Relaxed crystal structures

Ti6C5 (C2/m), relaxed in r2SCAN:
{"group": "C2/m", "cell": {"a": 9.659, "b": 4.321, "c": 6.135, "beta": 108.52}, "sites": [["Ti", "2a", 0, 0, 0], ["Ti", "4i", 0.3238, 0, 0.1717], ["Ti", "4i", 0.3296, 0, 0.6535], ["Ti", "2c", 0, 0, 0.5], ["C", "2d", 0, 0.5, 0.5], ["C", "4i", 0.1665, 0, 0.331], ["C", "4i", 0.1673, 0, 0.8369]]}

Ti5TaC5O (C2/m), relaxed in r2SCAN:
{"group": "C2/m", "cell": {"a": 9.742, "b": 4.335, "c": 6.14, "beta": 108.4}, "sites": [["Ti", "2a", 0, 0, 0], ["Ti", "4i", 0.3243, 0, 0.1675], ["Ti", "4i", 0.3299, 0, 0.6589], ["Ta", "2c", 0, 0, 0.5], ["C", "2d", 0, 0.5, 0.5], ["C", "4i", 0.1676, 0, 0.3297], ["C", "4i", 0.1676, 0, 0.838], ["O", "2b", 0, 0.5, 0]]}

Ti30Ta6C30O (P2/m), no spin, relaxed in r2SCAN:
{"group": "P2/m", "cell": {"a": 9.734, "b": 4.348, "c": 18.46, "beta": 108.48}, "sites": [["O", "1b", 0, 0.5, 0], ["Ti", "1a", 0, 0, 0], ["Ti", "2m", 0, 0, 0.3337], ["Ti", "1e", 0.5, 0.5, 0], ["Ti", "2n", 0.5004, 0.5, 0.3333], ["Ta", "1c", 0, 0, 0.5], ["Ta", "2m", 0.0004, 0, 0.1676], ["Ta", "1h", 0.5, 0.5, 0.5], ["Ta", "2n", 0.5, 0.5, 0.1669], ["C", "1f", 0, 0.5, 0.5], ["C", "2n", -0.0004, 0.5, 0.1664], ["C", "1g", 0.5, 0, 0.5], ["C", "2m", 0.4997, 0, 0.1664], ["Ti", "2m", 0.3241, 0, 0.0566], ["Ti", "2m", 0.3217, 0, 0.3898], ["Ti", "2m", 0.3213, 0, 0.723], ["Ti", "2n", 0.8235, 0.5, 0.0553], ["Ti", "2n", 0.8219, 0.5, 0.3899], ["Ti", "2n", 0.8204, 0.5, 0.7235], ["Ti", "2m", 0.3278, 0, 0.217], ["Ti", "2m", 0.3287, 0, 0.5512], ["Ti", "2m", 0.3284, 0, 0.8849], ["Ti", "2n", 0.8285, 0.5, 0.2174], ["Ti", "2n", 0.8289, 0.5, 0.5514], ["Ti", "2n", 0.833, 0.5, 0.888], ["C", "2m", 0.1678, 0, 0.1099], ["C", "2m", 0.1675, 0, 0.4433], ["C", "2m", 0.1673, 0, 0.7769], ["C", "2n", 0.6679, 0.5, 0.1103], ["C", "2n", 0.6674, 0.5, 0.4434], ["C", "2n", 0.6672, 0.5, 0.7768], ["C", "2m", 0.1678, 0, 0.2791], ["C", "2m", 0.1679, 0, 0.6128], ["C", "2m", 0.1677, 0, 0.9462], ["C", "2n", 0.6679, 0.5, 0.2791], ["C", "2n", 0.668, 0.5, 0.613], ["C", "2n", 0.6674, 0.5, 0.9461]]}

Ti5TaC5 (C2/m), relaxed in PBEsol:
{"group": "C2/m", "cell": {"a": 9.663, "b": 4.318, "c": 6.115, "beta": 108.5}, "sites": [["Ti", "2a", 0, 0, 0], ["Ti", "4i", 0.3227, 0, 0.1695], ["Ti", "4i", 0.329, 0, 0.6544], ["Ta", "2c", 0, 0, 0.5], ["C", "2d", 0, 0.5, 0.5], ["C", "4i", 0.1678, 0, 0.3302], ["C", "4i", 0.1683, 0, 0.8385]]}
